Relaxed surfaces of ThCu4Li (Cmmm)

Miller indices refer to the conventional cell with roughly a = 5.2 Å, b = 8.9 Å, c = 4.2 Å. A slab's termination, or an adsorbate's site, needn't be the most stable one. Unless it was free, the lattice is the bulk crystal's, which may come from another functional.

A (110) slab (16 Cu, 4 Li and 4 Th atoms), relaxed in r2SCAN with the first 12 atoms held:
24
Lattice="4.1487 0 0 0 5.0844 0 0 0 31.8132" pbc="T T F"
Th 0 0 12.224
Cu 2.074 2.542 12.224
Cu 0 2.521 13.686
Cu 2.074 1.262 14.431
Li 2.074 3.804 14.431
Cu 0 0.003 15.175
Th 0 2.524 16.638
Cu 2.074 5.066 16.638
Cu 0 5.044 18.1
Li 2.074 1.243 18.845
Cu 2.074 3.786 18.845
Cu 0 2.527 19.589
Th 0 2.692 7.859
Cu 2.074 5.027 7.905
Cu 0 0.094 9.292
Li 2.074 1.3 9.983
Cu 2.074 3.785 10.019
Cu 0 2.544 10.732
Cu 2.074 2.599 21.075
Th 0 4.987 21.081
Cu 0 2.416 22.587
Cu 2.074 1.033 22.962
Cu 0 0.152 23.814
Li 2.074 3.54 23.78

A (110) slab (32 Cu, 8 Li and 8 Th atoms), relaxed in r2SCAN with the first 26 atoms held:
48
Lattice="6.5622 0 0 1.3167 6.4288 0 0 0 33.2756" pbc="T T F"
Cu 1.953 1.594 12.224
Cu 5.892 4.808 12.224
Li 4.259 0.798 12.968
Cu 6.229 2.405 12.968
Li 1.636 4.012 12.968
Cu 3.606 5.619 12.968
Cu 0.002 0.002 13.713
Cu 3.942 3.216 13.713
Th 1.955 1.595 15.175
Cu 5.236 1.595 15.175
Cu 2.614 4.81 15.175
Th 5.895 4.81 15.175
Cu 3.908 3.189 16.638
Cu 7.848 6.403 16.638
Cu 4.244 0.786 17.382
Li 6.214 2.393 17.382
Cu 1.622 4 17.382
Li 3.591 5.608 17.382
Cu 1.958 1.597 18.127
Cu 5.897 4.812 18.127
Th 3.911 3.191 19.589
Cu 7.192 3.191 19.589
Cu 4.569 6.405 19.589
Th 7.85 6.405 19.589
Cu 1.924 1.57 21.052
Cu 5.864 4.785 21.052
Cu 3.726 3.04 8.004
Li 6.398 2.547 8.086
Li 3.779 5.757 8.086
Cu 4.429 0.913 8.918
Cu 1.784 4.156 8.918
Cu 5.995 4.891 9.288
Cu 2.076 1.694 9.37
Th 0.039 0.032 10.733
Th 4.009 3.271 10.733
Cu 7.115 3.14 10.756
Cu 4.503 6.341 10.756
Li 4.204 0.746 21.823
Cu 6.201 2.398 21.781
Li 1.574 3.969 21.823
Cu 3.593 5.594 21.781
Cu 3.828 3.123 22.491
Cu 7.798 6.363 22.491
Cu 5.243 1.638 23.93
Cu 2.657 4.808 23.93
Th 1.925 1.57 23.958
Th 5.668 4.625 23.962
Cu 7.742 6.317 25.033

A (001) slab (16 Cu, 4 Li and 4 Th atoms), relaxed in r2SCAN with the first 12 atoms held:
24
Lattice="5.0844 0 0 -2.5237 4.4139 0 0 0 30.1403" pbc="T T F"
Cu 2.542 0 11.959
Cu -1.262 2.207 11.959
Li 1.28 2.207 11.959
Th 0 0 14.033
Cu 2.564 1.462 14.033
Cu -0.003 2.952 14.033
Cu 2.542 0 16.107
Cu -1.262 2.207 16.107
Li 1.28 2.207 16.107
Th 0 0 18.182
Cu 2.564 1.462 18.182
Cu -0.003 2.952 18.182
Li 1.28 2.207 7.174
Cu 2.542 0 7.997
Cu -1.262 2.207 7.997
Th 0 0 9.677
Cu 2.492 1.504 9.942
Cu 0.069 2.91 9.942
Li 1.28 2.207 20.222
Cu 2.542 0 20.271
Cu -1.262 2.207 20.271
Th 0 0 22.3
Cu 2.521 1.487 22.29
Cu 0.04 2.926 22.29

A (010) slab (16 Cu, 4 Li and 4 Th atoms), relaxed in r2SCAN with the first 12 atoms held:
24
Lattice="4.1487 0 0 0 5.1029 0 0 0 31.7279" pbc="T T F"
Li 2.074 0 12.208
Th 0 2.551 12.208
Cu 0 0 13.692
Cu 2.074 1.276 14.407
Cu 2.074 3.827 14.407
Cu 0 2.551 15.122
Th 0 0 16.606
Li 2.074 2.551 16.606
Cu 0 2.551 18.09
Cu 2.074 1.276 18.805
Cu 2.074 3.827 18.805
Cu 0 0 19.52
Li 2.074 2.551 7.63
Th 0 0 8.018
Cu 0 2.551 9.278
Cu 2.074 1.268 9.9
Cu 2.074 3.835 9.9
Cu 0 0 10.775
Li 2.074 0 21.022
Th 0 2.551 21.041
Cu 0 0 22.814
Cu 2.074 1.315 23.128
Cu 2.074 3.788 23.128
Cu 0 2.551 23.755

A (100) slab (40 Cu, 10 Li and 10 Th atoms), relaxed in r2SCAN with the first 16 atoms held:
60
Lattice="8.2973 0 0 0 8.7958 0 0 0 28.3773" pbc="T T F"
Cu 2.074 2.199 12.913
Cu 6.223 2.199 12.913
Cu 2.074 6.597 12.913
Cu 6.223 6.597 12.913
Th 0 0 14.189
Th 4.149 0 14.189
Cu 0 2.914 14.189
Cu 4.149 2.914 14.189
Li 2.074 4.398 14.189
Li 6.223 4.398 14.189
Cu 0 5.882 14.189
Cu 4.149 5.882 14.189
Cu 2.074 2.199 15.464
Cu 6.223 2.199 15.464
Cu 2.074 6.597 15.464
Cu 6.223 6.597 15.464
Li 6.223 4.398 8.369
Cu 6.223 1.281 8.633
Li 2.074 4.398 8.582
Cu 6.223 7.515 8.633
Th 0.468 0 8.992
Th 3.68 0 8.992
Cu 4.217 2.866 9.213
Cu 8.229 2.866 9.213
Cu 4.217 5.93 9.213
Cu 8.229 5.93 9.213
Cu 2.074 2.203 10.343
Cu 2.074 6.592 10.343
Cu 6.223 2.615 10.562
Cu 6.223 6.18 10.562
Li 6.223 0 11.158
Cu 4.174 1.432 11.586
Cu 8.272 1.432 11.586
Th 0.097 4.398 11.608
Th 4.052 4.398 11.608
Cu 4.174 7.364 11.586
Cu 8.272 7.364 11.586
Li 2.074 0 11.678
Li 6.223 0 16.7
Cu 0.025 1.432 16.792
Cu 4.123 1.432 16.792
Th 4.246 4.398 16.769
Th 8.2 4.398 16.769
Cu 0.025 7.364 16.792
Cu 4.123 7.364 16.792
Li 2.074 0 17.219
Cu 2.074 2.615 17.815
Cu 2.074 6.18 17.815
Cu 6.223 2.203 18.034
Cu 6.223 6.592 18.034
Cu 0.068 2.866 19.164
Cu 4.081 2.866 19.164
Cu 0.068 5.93 19.164
Cu 4.081 5.93 19.164
Th 4.617 0 19.385
Th 7.829 0 19.385
Cu 2.074 1.281 19.744
Cu 2.074 7.515 19.744
Li 6.223 4.398 19.796
Li 2.074 4.398 20.008

A (021) slab (40 Cu, 10 Li and 10 Th atoms), relaxed in r2SCAN:
60
Lattice="5.1029 0 0 0 12.0918 0 0 0 30.7091" pbc="T T F"
Li 2.551 10.337 7.597
Cu 2.551 0.994 8.557
Cu 0 7.122 8.606
Th 2.551 5.981 9.281
Cu 1.244 2.94 9.431
Cu 3.859 2.94 9.431
Cu 1.29 9.003 9.432
Cu 3.813 9.003 9.432
Th 0 12.063 9.408
Cu 0 4.98 10.223
Cu 2.551 11 10.242
Li 2.551 1.451 10.922
Li 0 7.445 10.932
Cu 2.551 3.985 11.315
Cu 0 9.975 11.366
Th 0 2.843 12.272
Cu 1.282 5.879 12.304
Cu 3.821 5.879 12.304
Th 2.551 8.858 12.281
Cu 1.277 11.926 12.298
Cu 3.826 11.926 12.298
Cu 2.551 1.761 13.388
Cu 0 7.815 13.387
Li 2.551 4.269 13.845
Li 0 10.329 13.85
Cu 0 0.742 14.32
Cu 2.551 6.778 14.331
Th 0 5.687 15.339
Cu 1.276 2.671 15.355
Cu 3.827 2.671 15.355
Cu 1.276 8.717 15.355
Cu 3.827 8.717 15.355
Th 2.551 11.746 15.37
Cu 2.551 4.6 16.389
Cu 0 10.655 16.378
Li 0 1.072 16.864
Li 2.551 7.104 16.859
Cu 0 3.58 17.321
Cu 2.551 9.618 17.322
Th 2.551 2.498 18.437
Cu 1.274 5.507 18.411
Cu 3.829 5.507 18.411
Th 0 8.575 18.428
Cu 1.269 11.554 18.406
Cu 3.834 11.554 18.406
Cu 2.551 7.458 19.344
Cu 0 1.357 19.394
Li 0 3.89 19.787
Li 2.551 9.988 19.777
Cu 2.551 0.361 20.486
Cu 0 6.433 20.467
Cu 1.308 2.401 21.278
Cu 3.795 2.401 21.278
Th 2.551 5.37 21.301
Cu 1.261 8.43 21.277
Cu 3.842 8.43 21.277
Th 0 11.452 21.428
Cu 2.551 10.311 22.103
Cu 0 4.347 22.152
Li 0 7.096 23.112

A (130) slab (40 Cu, 10 Li and 10 Th atoms), relaxed in r2SCAN:
60
Lattice="8.2973 0 0 0 8.8279 0 0 0 28.331" pbc="T T F"
Li 6.223 2.831 7.506
Cu 6.223 6.739 8.193
Cu 4.167 5.707 9.107
Cu 8.278 5.707 9.107
Th 4.283 0.033 9.16
Th 8.163 0.033 9.16
Cu 0.004 3.033 9.214
Cu 4.144 3.033 9.214
Cu 2.074 4.352 9.308
Cu 6.223 4.412 9.401
Cu 2.074 2.004 10.118
Cu 6.223 2.023 10.079
Li 2.074 6.666 10.237
Li 6.223 6.608 10.509
Cu 2.074 8.794 11.508
Cu 0.004 1.48 11.578
Cu 4.144 1.48 11.578
Cu 6.223 8.819 11.572
Th 0.048 4.484 11.681
Th 4.101 4.484 11.681
Cu 0.017 7.411 11.67
Cu 4.132 7.411 11.67
Li 2.074 2.178 12.795
Li 6.223 2.228 12.778
Cu 2.074 6.633 12.904
Cu 6.223 6.647 12.962
Cu 4.153 2.908 14.121
Cu 8.293 2.908 14.121
Th 0 0 14.166
Th 4.149 0 14.166
Cu 2.074 4.406 14.165
Cu 6.223 4.422 14.166
Cu 0.005 5.92 14.21
Cu 4.144 5.92 14.21
Cu 2.074 2.181 15.369
Cu 6.223 2.195 15.427
Li 6.223 6.649 15.536
Li 2.074 6.6 15.553
Cu 4.165 1.417 16.661
Cu 8.281 1.417 16.661
Th 4.196 4.344 16.65
Th 8.249 4.344 16.65
Cu 2.074 0.009 16.759
Cu 6.223 0.034 16.823
Cu 4.153 7.348 16.753
Cu 8.293 7.348 16.753
Li 2.074 2.22 17.822
Li 6.223 2.161 18.094
Cu 6.223 6.824 18.213
Cu 2.074 6.805 18.252
Cu 2.074 4.416 18.93
Cu 6.223 4.476 19.023
Cu 4.153 5.795 19.117
Cu 8.293 5.795 19.117
Cu 0.019 3.121 19.224
Cu 4.13 3.121 19.224
Th 0.134 8.795 19.171
Th 4.014 8.795 19.171
Cu 2.074 2.089 20.138
Li 2.074 5.997 20.825

A (201) slab (40 Cu, 10 Li and 10 Th atoms), relaxed in r2SCAN:
60
Lattice="6.5622 0 0 -1.3348 13.0564 0 0 0 26.4867" pbc="T T F"
Li 6.485 0.038 7.521
Cu -0.719 8.376 8.932
Th 1.123 10.64 8.943
Cu 2.131 0.627 9.013
Cu 0.197 2.153 9.027
Th 1.868 4.418 8.971
Cu 4.021 6.376 8.953
Cu 4.728 10.809 9.023
Cu 3.1 12.639 9.031
Cu 5.418 4.348 9.077
Cu 1.498 7.32 9.091
Li 4.244 2.087 9.609
Li 3.553 8.652 9.831
Cu 2.016 2.268 10.989
Cu 3.872 4.287 11.04
Cu 3.197 10.854 11.048
Th -1.302 13.029 10.965
Cu 3.267 0.022 11.124
Cu -0.322 3.289 11.136
Th -0.632 6.495 11.104
Cu 2.625 6.503 11.107
Cu 1.339 8.75 11.111
Cu -0.982 9.776 11.074
Li 1.639 4.461 12.221
Li 0.936 10.999 12.166
Cu 1.963 0.225 13.205
Cu 0.658 2.368 13.243
Th 3.939 2.368 13.243
Cu 3.627 5.627 13.244
Cu -0.009 8.897 13.243
Th 3.272 8.897 13.243
Cu 5.191 11.064 13.195
Cu 2.917 12.166 13.243
Cu 5.916 4.512 13.282
Cu 1.353 6.729 13.292
Li 6.24 0.276 14.266
Li 5.608 6.794 14.321
Cu 4.007 0.45 15.447
Cu 1.639 1.447 15.351
Cu 4.612 4.714 15.363
Cu 3.347 6.939 15.438
Cu 0.963 8.017 15.413
Cu 5.205 9.043 15.376
Th 0.614 11.298 15.383
Cu 3.919 11.29 15.38
Cu 5.863 2.469 15.498
Th 1.284 4.765 15.522
Li 2.992 9.142 16.656
Li 3.635 2.649 16.878
Cu 2.461 0.389 17.41
Cu 5.046 10.473 17.395
Th 6.011 0.319 17.515
Cu 1.12 2.584 17.46
Cu 5.748 4.109 17.473
Cu 3.444 5.155 17.455
Cu 1.816 6.984 17.464
Th 5.421 7.153 17.544
Cu 2.523 11.417 17.534
Cu 0.701 9.417 17.555
Li 1.394 4.698 18.966

A (221) slab (48 Cu, 12 Li and 12 Th atoms), relaxed in r2SCAN:
72
Lattice="5.0844 0 0 -0.037 18.7966 0 0 0 27.3105" pbc="T T F"
Th 4.876 0.262 8.133
Li 3.585 6.822 8.406
Li 1.172 15.922 8.361
Cu 2.333 4.206 8.629
Cu 4.859 13.67 8.684
Cu 2.455 1.768 8.865
Cu 0.149 11.247 8.881
Cu 3.716 15.89 9.029
Cu 1.061 6.309 9.106
Cu 0.446 8.695 9.137
Cu 2.367 18.056 9.136
Th 4.934 3.602 9.78
Th 2.365 13.025 9.762
Li 3.705 10.096 10.437
Cu 0.027 17.425 10.407
Cu 2.386 7.951 10.484
Cu 2.663 5.462 10.728
Li 1.294 0.804 10.819
Cu 3.827 0.779 10.788
Cu 0.127 14.928 10.753
Cu 1.218 10.193 10.858
Cu 2.478 2.958 11.143
Cu 4.939 12.348 11.059
Th 4.978 7.287 11.669
Th 2.542 16.678 11.661
Cu 2.615 11.675 12.309
Cu 5.058 2.275 12.395
Cu 1.313 13.83 12.643
Li 1.25 4.471 12.669
Cu 3.816 4.461 12.716
Cu 2.603 9.159 12.668
Li 3.839 13.885 12.662
Cu 5.043 18.561 12.724
Cu 2.492 6.628 12.993
Cu 0.037 16.05 13.002
Th 0.044 10.968 13.582
Th 2.517 1.61 13.728
Cu 0.069 5.95 14.317
Cu 2.487 15.324 14.309
Cu 5.042 3.419 14.642
Li 1.311 8.106 14.642
Cu 3.829 8.117 14.595
Cu 2.565 12.813 14.587
Li 3.769 17.489 14.649
Cu 1.211 17.544 14.668
Cu 2.588 10.303 14.915
Cu 5.031 0.902 15.001
Th 2.667 5.29 15.641
Th -0.019 14.696 15.65
Cu 0.083 9.619 16.168
Cu 2.707 0.229 16.252
Cu 1.343 2.385 16.453
Li 1.267 11.774 16.492
Cu 3.819 11.799 16.522
Cu 4.982 7.116 16.582
Cu 2.397 16.447 16.558
Cu 0.175 4.626 16.826
Li 3.94 2.482 16.873
Cu 2.496 13.949 16.903
Th 2.711 8.975 17.531
Th 0.159 18.349 17.549
Cu 2.115 3.883 18.173
Cu 1.5 6.269 18.205
Cu 0.157 13.318 18.175
Cu 3.892 15.484 18.281
Cu 2.412 1.331 18.43
Cu 0.105 10.809 18.445
Cu 2.75 17.705 18.627
Cu 0.228 8.372 18.682
Li 4.06 5.755 18.905
Li 1.352 15.453 18.949
Th 2.769 12.315 19.177

A (041) slab (48 Cu, 12 Li and 12 Th atoms), relaxed in r2SCAN:
72
Lattice="5.1029 0 0 0 18.7816 0 0 0 27.2774" pbc="T T F"
Th 0 18.363 8.034
Li 2.551 1.864 8.494
Li 0 11.139 8.505
Cu 2.551 4.433 8.734
Cu 0 13.832 8.722
Cu 1.232 6.477 8.97
Cu 3.87 6.477 8.97
Cu 1.311 15.909 8.977
Cu 3.792 15.909 8.977
Cu 2.551 18.08 9.132
Cu 0 8.611 9.229
Th 0 3.687 9.84
Th 2.551 13.099 9.849
Cu 2.551 8.293 9.974
Cu 1.256 0.865 10.566
Cu 3.847 0.865 10.566
Cu 0 17.434 10.581
Cu 1.26 10.234 10.666
Cu 3.843 10.234 10.666
Li 2.551 5.58 10.857
Li 0 14.938 10.86
Cu 0 12.344 10.967
Cu 2.551 2.932 11.058
Th 0 7.321 11.621
Th 2.551 16.702 11.737
Cu 0 2.292 12.324
Cu 2.551 11.644 12.318
Li 2.551 9.113 12.595
Cu 1.272 13.817 12.642
Cu 3.831 13.817 12.642
Cu 1.27 4.456 12.659
Cu 3.833 4.456 12.659
Li 0 18.639 12.683
Cu 0 16.081 13.028
Cu 2.551 6.594 13.125
Th 0 10.943 13.579
Th 2.551 1.66 13.698
Cu 0 6.008 14.152
Cu 2.551 15.303 14.249
Cu 1.282 8.147 14.618
Cu 3.821 8.147 14.618
Li 2.551 12.745 14.595
Cu 1.279 17.567 14.635
Cu 3.824 17.567 14.635
Li 0 3.49 14.683
Cu 0 0.958 14.96
Cu 2.551 10.311 14.953
Th 0 14.683 15.54
Th 2.551 5.282 15.656
Cu 0 9.671 16.22
Cu 2.551 0.259 16.311
Li 0 7.023 16.421
Li 2.551 16.447 16.418
Cu 1.291 2.369 16.611
Cu 3.812 2.369 16.611
Cu 1.296 11.738 16.711
Cu 3.807 11.738 16.711
Cu 2.551 13.95 16.697
Cu 0 4.31 17.304
Th 2.551 8.916 17.438
Th 0 18.285 17.429
Cu 2.551 3.992 18.049
Cu 0 13.304 18.146
Cu 1.319 6.126 18.308
Cu 3.784 6.126 18.308
Cu 1.241 15.475 18.3
Cu 3.862 15.475 18.3
Cu 0 8.17 18.544
Cu 2.551 17.552 18.556
Li 2.551 1.463 18.773
Li 0 10.739 18.784
Th 2.551 13.022 19.244

A (131) slab (40 Cu, 10 Li and 10 Th atoms), relaxed in r2SCAN:
60
Lattice="6.5766 0 0 -1.2746 13.0624 0 0 0 26.458" pbc="T T F"
Cu 6.176 0.315 8.201
Li 0.829 2.509 8.612
Li 0.069 8.795 8.596
Cu 1.974 0.072 8.896
Cu 6.059 4.818 8.966
Cu 1.418 6.609 9.035
Cu 5.339 11.104 8.967
Cu 2.994 12.136 9.015
Th 4.106 2.401 9.065
Cu 3.768 5.751 9.081
Th 3.331 8.921 9.119
Cu 1.723 4.43 10.02
Cu 1.013 10.896 9.963
Cu -0.29 3.259 10.949
Th 6.527 0.098 10.981
Cu 2.019 2.204 11.046
Cu 5.575 9.666 10.956
Cu 3.973 4.34 11.131
Th 5.868 6.607 11.088
Cu 1.302 8.706 11.072
Cu 3.31 10.874 11.143
Li 1.974 13.026 11.062
Li 2.628 6.512 11.155
Cu 4.323 2.031 12.077
Cu 3.609 8.571 12.172
Cu 2.327 0.887 13.197
Cu 0.024 1.999 13.161
Th 1.98 4.151 13.229
Li 5.268 4.151 13.229
Cu -0.652 8.532 13.248
Th 1.342 10.683 13.229
Li 4.631 10.683 13.229
Cu 3.337 12.833 13.21
Cu 3.935 6.304 13.297
Cu 1.633 7.416 13.261
Cu -0.924 12.794 14.286
Cu -0.363 6.272 14.381
Li 1.331 1.791 15.303
Cu -0.013 3.963 15.327
Cu -0.625 10.491 15.315
Th 4.668 1.696 15.37
Cu 1.941 6.099 15.412
Li 0.711 8.339 15.396
Cu 1.383 12.659 15.386
Cu 4.25 5.044 15.509
Th 4.009 8.205 15.477
Cu 3.686 11.699 15.502
Cu 2.237 3.873 16.438
Cu 1.672 10.469 16.495
Th -0.646 12.444 17.339
Cu 2.542 1.693 17.423
Cu 0.191 2.552 17.377
Th -0.147 5.902 17.393
Cu -0.309 9.229 17.443
Cu 4.478 3.485 17.492
Cu 3.922 10.261 17.491
Cu 1.986 8.231 17.562
Li 3.13 5.793 17.846
Li 2.616 12.571 17.862
Cu 4.36 7.987 18.257

A (110) slab (8 Cu, 2 Li and 2 Th atoms), relaxed in RPBE with the first 6 atoms held:
12
Lattice="4.227 0 0 0 5.1452 0 0 0 23.1746" pbc="T T F"
Cu 0 5.078 6.77
Li 2.114 1.568 6.876
Cu 2.114 4.13 7.629
Cu 0 2.648 8.001
Th 0 0 9.58
Cu 2.114 2.573 9.58
Cu 0 2.553 11.137
Cu 2.114 1.281 11.876
Li 2.114 3.798 11.869
Cu 0 4.98 12.599
Th 0 2.346 14.026
Cu 2.114 5.114 14.062

A (110) slab (8 Cu, 2 Li and 2 Th atoms), relaxed in RPBE with the first 6 atoms held:
12
Lattice="4.227 0 0 0 5.1452 0 0 0 23.1746" pbc="T T F"
Cu 2.114 5.076 6.625
Th 0 2.305 6.674
Cu 0 4.94 8.084
Cu 2.114 1.216 8.827
Li 2.114 3.788 8.827
Cu 0 2.53 9.58
Th 0 0.005 11.118
Cu 2.114 2.401 11.13
Cu 0 2.614 12.679
Cu 2.114 4.061 13.032
Li 2.114 1.496 13.808
Cu 0 4.99 13.925

A (110) slab with C added as an adsorbate (1 C, 16 Cu, 4 Li and 4 Th atoms), relaxed in RPBE with the first 12 atoms held:
25
Lattice="4.227 5.1452 0 -4.227 5.1452 0 0 0 23.1746" pbc="T T F"
Cu 0 5.078 6.77
Cu 0 10.223 6.77
Li -2.114 6.713 6.876
Li 2.114 6.713 6.876
Cu -2.114 4.13 7.629
Cu 2.114 4.13 7.629
Cu 0 2.648 8.001
Cu 0 7.793 8.001
Th 0 0 9.58
Cu -2.114 2.573 9.58
Cu 2.114 2.573 9.58
Th 0 5.145 9.58
Cu 0.018 2.529 11.146
Cu -0.018 7.674 11.146
Li 2.114 3.777 11.812
Cu 2.114 6.346 11.76
Cu -2.114 6.354 11.835
Li -2.114 3.697 12.01
Cu 0.037 5.081 12.555
Cu -0.037 10.226 12.555
Cu 2.114 4.947 14.011
Cu -2.114 5.056 14.025
Th 0.015 2.471 14.146
Th -0.015 7.616 14.146
C -2.114 3.101 14.372

A (110) slab with C added as an adsorbate (1 C, 16 Cu, 4 Li and 4 Th atoms), relaxed in RPBE with the first 12 atoms held:
25
Lattice="4.227 5.1452 0 -4.227 5.1452 0 0 0 23.1746" pbc="T T F"
Cu 0 5.078 6.77
Cu 0 10.223 6.77
Li -2.114 6.713 6.876
Li 2.114 6.713 6.876
Cu -2.114 4.13 7.629
Cu 2.114 4.13 7.629
Cu 0 2.648 8.001
Cu 0 7.793 8.001
Th 0 0 9.58
Cu -2.114 2.573 9.58
Cu 2.114 2.573 9.58
Th 0 5.145 9.58
Cu 0.036 2.542 11.122
Cu -0.036 7.687 11.122
Li 2.114 3.824 11.846
Cu -2.114 6.358 11.792
Cu 2.114 6.403 11.809
Li -2.114 3.665 12.058
Cu -0.014 5.043 12.565
Cu 0.014 10.188 12.565
C 2.114 7.284 13.839
Cu 2.114 5.171 14.016
Th 0.086 2.462 14.122
Cu -2.114 5.195 14.091
Th -0.086 7.607 14.122

A (001) slab (8 Cu, 2 Li and 2 Th atoms), relaxed in RPBE with the first 6 atoms held:
12
Lattice="5.1452 0 0 -2.4317 4.5343 0 0 0 21.9605" pbc="T T F"
Cu 2.568 1.542 6.554
Cu 0.145 2.992 6.554
Th 0 0 6.727
Cu 2.573 0 8.674
Cu -1.216 2.267 8.674
Li 1.357 2.267 8.674
Cu 2.53 1.565 10.773
Cu 0.184 2.969 10.773
Th 0 0 10.878
Cu 2.573 0 12.724
Cu -1.216 2.267 12.724
Li 1.357 2.267 13.37

A (001) slab with C added as an adsorbate (1 C, 8 Cu, 2 Li and 2 Th atoms), relaxed in RPBE with the first 6 atoms held:
13
Lattice="5.1452 0 0 -2.4317 4.5343 0 0 0 21.9605" pbc="T T F"
Li 1.357 2.267 6.164
Cu 2.573 0 6.712
Cu -1.216 2.267 6.712
Th 0 0 8.674
Cu 2.615 1.514 8.674
Cu 0.098 3.02 8.674
Cu 2.631 0.013 10.715
Cu -1.232 2.325 10.715
Li 1.333 2.228 10.933
Cu 2.802 1.418 12.767
Cu -0.075 3.139 12.767
Th 2.709 4.527 13.424
C 1.235 2.064 13.63

A (001) slab with C added as an adsorbate (1 C, 8 Cu, 2 Li and 2 Th atoms), relaxed in RPBE with the first 6 atoms held:
13
Lattice="5.1452 0 0 -2.4317 4.5343 0 0 0 21.9605" pbc="T T F"
Li 1.357 2.267 6.164
Cu 2.573 0 6.712
Cu -1.216 2.267 6.712
Th 0 0 8.674
Cu 2.615 1.514 8.674
Cu 0.098 3.02 8.674
Cu -1.216 2.267 10.7
Li 1.357 2.266 10.731
Cu 0.142 4.534 10.897
Cu 2.633 1.801 12.765
Cu 0.081 2.731 12.765
Th -2.431 4.533 13.252
C 0.142 4.533 13.307

A (001) slab (8 Cu, 2 Li and 2 Th atoms), relaxed in RPBE with the first 6 atoms held:
12
Lattice="5.1452 0 0 -2.4317 4.5343 0 0 0 21.9605" pbc="T T F"
Li 1.357 2.267 6.164
Cu 2.573 0 6.712
Cu -1.216 2.267 6.712
Th 0 0 8.674
Cu 2.615 1.514 8.674
Cu 0.098 3.02 8.674
Cu 2.573 0 10.813
Cu -1.216 2.268 10.813
Li 1.357 2.267 10.772
Th 0 0 12.76
Cu 2.563 1.546 12.913
Cu 0.151 2.989 12.913
